Relaxed surfaces of Ca2ScGaO5 (Ima2)

Miller indices refer to the conventional cell with roughly a = 14.8 Å, b = 5.8 Å, c = 5.5 Å. A slab's termination, or an adsorbate's site, needn't be the most stable one. Unless it was free, the lattice is the bulk crystal's, which may come from another functional.

A (010) slab (16 Ca, 8 Ga, 40 O and 8 Sc atoms), relaxed in r2SCAN with the first 30 atoms held:
72
Lattice="5.5742 0 0 0 14.4834 0 0 0 26.5232" pbc="T T F"
O 2.507 9.342 11.311
O 2.507 12.383 11.311
Ga 2.943 3.621 11.43
Ca 0.048 8.846 11.675
Ca 0.048 12.879 11.675
Sc 2.745 0 11.817
Sc 2.745 7.242 11.817
Ca 0.048 1.605 11.958
Ca 0.048 5.637 11.958
Ga 2.943 10.863 12.203
O 2.507 2.1 12.322
O 2.507 5.141 12.322
O 4.818 10.863 12.637
O 4.148 7.543 13.233
O 4.148 14.182 13.233
O 1.361 7.543 13.29
O 1.361 14.182 13.29
O 2.031 10.863 13.887
O 5.294 2.1 14.201
O 5.294 5.141 14.201
Ga 0.156 10.863 14.32
Ca 2.836 1.605 14.565
Ca 2.836 5.637 14.565
Sc 5.532 0 14.707
Sc 5.532 7.242 14.707
Ca 2.836 8.846 14.848
Ca 2.836 12.879 14.848
Ga 0.156 3.621 15.093
O 5.294 9.342 15.213
O 5.294 12.383 15.213
O 1.975 7.298 7.963
O 1.975 14.427 7.963
O 2.215 10.863 8.297
O 5.237 2.045 8.502
O 5.237 5.197 8.502
Ga 0.514 10.863 8.72
Sc 0.261 0.093 8.859
Ca 2.976 1.618 8.928
Ca 2.976 5.624 8.928
Sc 0.261 7.148 8.859
Ca 3.007 8.935 9.075
Ca 3.007 12.79 9.075
O 5.331 9.296 9.175
O 5.331 12.429 9.175
Ga 0.131 3.621 9.269
O 2.002 3.621 9.742
O 4.101 0.151 10.286
O 4.101 7.091 10.286
O 1.207 0.314 10.538
O 1.207 6.928 10.538
O 4.791 3.621 10.984
O 2.004 3.621 15.54
O 3.994 0.314 15.985
O 3.994 6.928 15.985
O 1.314 0.151 16.237
O 1.314 7.091 16.237
O 4.789 3.621 16.782
Ga 2.918 3.621 17.254
O 2.544 9.296 17.348
O 2.544 12.429 17.348
Ca 0.22 8.935 17.448
Ca 0.22 12.79 17.448
Ca 0.189 1.618 17.595
Ca 0.189 5.624 17.595
Sc 3.048 0.093 17.665
Sc 3.048 7.148 17.665
Ga 3.302 10.863 17.803
O 2.45 2.045 18.021
O 2.45 5.197 18.021
O 5.002 10.863 18.227
O 4.762 7.298 18.56
O 4.762 14.427 18.56

A (010) slab (16 Ca, 8 Ga, 40 O and 8 Sc atoms), relaxed in r2SCAN with the first 24 atoms held:
72
Lattice="5.5742 0 0 0 14.4834 0 0 0 27.5924" pbc="T T F"
O 2.031 3.621 11.726
O 1.361 0.301 12.322
O 1.361 6.94 12.322
O 4.148 0.301 12.38
O 4.148 6.94 12.38
O 4.818 3.621 12.976
O 2.507 9.342 13.29
O 2.507 12.383 13.29
Ga 2.943 3.621 13.409
Ca 0.048 8.846 13.655
Ca 0.048 12.879 13.655
Sc 2.745 0 13.796
Sc 2.745 7.242 13.796
Ca 0.048 1.605 13.938
Ca 0.048 5.637 13.938
Ga 2.943 10.863 14.183
O 2.507 2.1 14.302
O 2.507 5.141 14.302
O 4.818 10.863 14.616
O 4.148 7.543 15.213
O 4.148 14.182 15.213
O 1.361 7.543 15.27
O 1.361 14.182 15.27
O 2.031 10.863 15.866
O 2.203 9.434 7.533
O 2.203 12.291 7.533
Ca 0.171 8.69 8.181
Ca 0.171 13.035 8.181
Ga 2.853 10.863 8.401
O 4.738 10.863 8.902
O 4.168 7.625 9.501
O 4.168 14.1 9.501
O 1.494 7.541 9.611
O 1.494 14.184 9.611
O 1.979 10.863 10.15
Ca 2.902 1.405 10.509
O 5.202 2.1 10.476
O 5.202 5.142 10.476
Ca 2.902 5.837 10.509
Ga 0.128 10.863 10.58
Sc 5.561 0.101 10.838
Sc 5.561 7.141 10.838
Ca 2.901 8.889 10.925
Ca 2.901 12.837 10.925
Ga 0.152 3.621 11.247
O 5.291 9.352 11.51
O 5.291 12.374 11.51
O 5.346 2.013 16.328
O 5.346 5.229 16.328
Ga 0.11 10.863 16.269
Ca 2.884 1.606 16.411
Ca 2.884 5.636 16.411
Ca 2.878 8.878 16.562
Ca 2.878 12.847 16.562
Sc 5.57 7.439 16.688
Sc 5.57 14.286 16.688
Ga 0.171 3.621 16.976
O 5.153 9.354 17.11
O 5.153 12.371 17.11
O 2.006 3.621 17.559
O 1.598 0.106 18.102
O 1.598 7.136 18.102
O 4.295 0.399 18.313
O 4.295 6.843 18.313
O 4.806 3.621 18.768
Ga 2.969 3.621 19.211
Ca 0.274 1.673 19.25
Ca 0.274 5.569 19.25
Sc 2.888 0.201 19.516
Sc 2.888 7.041 19.516
O 2.451 2.052 20.019
O 2.451 5.19 20.019

A (211) slab (12 Ca, 6 Ga, 30 O and 6 Sc atoms), relaxed in r2SCAN with the first 18 atoms held:
54
Lattice="8.0301 0 0 -0.1457 8.279 0 0 0 24.8377" pbc="T T F"
O 3.986 7.045 11.02
Sc 1.964 7.321 11.142
Sc 5.979 7.321 11.142
O 1.115 3.155 11.191
O -0.029 7.572 11.312
O 5.925 1.133 11.704
Ca 7.895 4.961 12.091
O 2.639 0.792 12.318
Ca 4.083 4.866 12.263
O 2.01 6.092 12.74
Ga 1.694 2.271 12.787
O 6.025 6.619 13.032
O 5.925 3.793 13.177
Ga 6.266 2.01 13.257
Ca 3.88 7.769 13.646
O 0.08 1.762 13.705
O 2.639 3.452 13.792
Ca 0.068 7.674 13.818
O 4.012 0.625 7.376
O 0.006 0.406 7.533
Sc 6.01 0.988 7.691
Sc 1.973 1.1 7.727
O 5.423 5.429 7.912
O 1.558 2.869 8.376
Ca 7.501 6.469 8.588
Ca 3.842 6.858 8.618
O 6.091 2.507 8.944
Ga 5.473 4.222 9.25
O 5.847 8.041 9.204
O 2.207 0.34 9.497
O 1.652 5.758 9.556
Ga 2.047 3.98 9.715
Ca 7.957 1.435 10.055
O 3.856 3.76 10.217
Ca 4.151 1.418 10.345
O 6.441 5.302 10.442
O 0.082 5.037 14.618
O 5.243 1.208 14.661
Sc 2.069 5.322 14.655
Sc 6.105 5.399 14.653
O 4.081 5.59 14.771
O 1.962 7.501 15.236
Ca 4.228 3.102 15.462
O 6.777 7.185 15.672
Ca 0.543 2.772 15.89
Ga 6.072 0.421 16.25
Ga 2.909 0.325 16.391
O 2.578 2.017 16.512
O 5.918 4.604 16.559
O 1.976 4.907 16.685
Ca -0.096 5.762 16.899
O 7.169 1.577 16.977
O 4.331 7.973 17.05
Ca 4.062 5.743 17.073

A (110) slab (8 Ca, 4 Ga, 20 O and 4 Sc atoms), relaxed in r2SCAN with the first 14 atoms held:
36
Lattice="5.5742 0 0 2.7871 7.7971 0 0 0 25.7484" pbc="T T F"
Ca 2.836 2.509 10.895
O 2.031 4.738 11.041
Sc 5.532 1.071 11.621
O 4.818 5.202 12.202
Ca 5.623 7.43 12.348
Ga 2.943 5.362 12.604
O 1.361 1.876 12.825
O 4.148 1.898 12.879
O 8.081 7.105 12.87
Ca 5.623 3.685 13.842
O 2.507 4.281 13.997
Sc 2.745 2.143 14.306
O 2.507 0.004 14.614
Ca 5.623 0.6 14.769
O 7.665 7.695 8.042
Ca 5.865 1.81 8.482
O 2.513 1.922 8.658
Sc 3.089 0.042 8.905
O 5.283 5.761 9.233
Ca 3 6.339 9.481
O 1.334 0.25 10.45
O 5.32 2.882 10.433
O 4.022 0.271 10.614
Ga 5.734 4.648 10.573
O 4.138 2.644 15.833
O 1.267 2.152 15.859
O 5.397 5.069 15.993
Ca 3.022 4.84 16.113
Ga 5.747 6.849 16.106
O 7.631 7.069 16.524
Sc 5.867 3.323 17.083
O 4.819 7.564 17.607
Ga 0.311 0.259 17.667
Ca 3.005 1.924 17.666
O 2.014 3.868 17.824
O 5.227 1.727 18.378

A (411) slab (16 Ca, 8 Ga, 40 O and 8 Sc atoms), relaxed in r2SCAN with the first 28 atoms held:
72
Lattice="8.0301 0 0 3.7236 10.8092 0 0 0 25.8126" pbc="T T F"
O 8.001 1.29 11.471
Ca 3.734 4.101 11.502
Ca 7.953 3.955 11.634
Ga 9.432 7.01 11.593
Sc 1.964 1.512 11.677
Sc 5.979 1.512 11.677
Ca 7.603 9.781 11.807
O 3.986 1.694 11.919
Ca 3.792 9.635 11.939
Ga 5.974 6.611 11.952
O 7.819 6.231 12.295
O 5.634 8.323 12.456
O 9.748 10.64 12.788
O 1.765 3.307 12.886
O 10.377 7.801 12.926
O 4.984 5.386 13.058
O 2.01 0.234 13.236
O 6.508 2.785 13.357
Ca 7.895 1.122 14.19
O 7.855 9.121 14.159
Ca 4.083 0.976 14.322
Ga 5.563 4.031 14.281
Sc 5.833 9.343 14.365
Sc 9.848 9.343 14.365
Ca 3.734 6.802 14.496
Ga 2.105 3.633 14.64
Ca 7.953 6.657 14.627
O 3.84 9.525 14.607
O 1.437 0.546 7.992
O 8.405 9.803 8.087
O 9.721 6.471 8.189
O 5.626 8.183 8.188
Ca 7.822 7.709 8.28
O 3.926 4.524 8.692
Ca 3.54 0.981 8.809
Ca 3.814 7.003 8.791
O 7.808 4.14 8.893
Ga 5.144 9.774 8.868
Sc 1.819 4.702 8.956
Ca 8.067 1.796 9.12
Sc 5.844 4.518 9.237
Ga 9.693 9.755 9.333
O 3.42 9.243 9.658
O 5.824 0.731 9.814
O 1.977 2.787 10.081
O 5.525 6.189 10.28
O 6.023 10.538 10.439
O 8.836 8.415 10.528
O 5.893 3.432 10.825
O 2.124 5.546 10.856
O 3.957 3.308 15.081
O 9.807 5.361 15.274
O 5.791 7.563 15.464
O 6.53 4.862 15.634
O 1.177 2.339 15.762
O 5.677 0.186 15.874
O 9.938 8.138 16.107
O 6.028 10.17 16.271
Ca 3.971 9.003 16.8
Ca 7.969 9.148 16.778
Sc 5.955 6.306 16.888
Ga 1.773 0.968 17.025
Ca 8.077 3.858 17.116
Ga 6.448 1.157 17.183
Sc 9.994 6.249 17.167
O 4.012 6.596 17.328
O 7.857 6.752 17.358
O 8.058 0.393 17.562
Ca 3.851 3.384 17.564
O 6.144 2.792 17.727
O 3.22 1.395 17.943
O 1.935 4.524 17.998
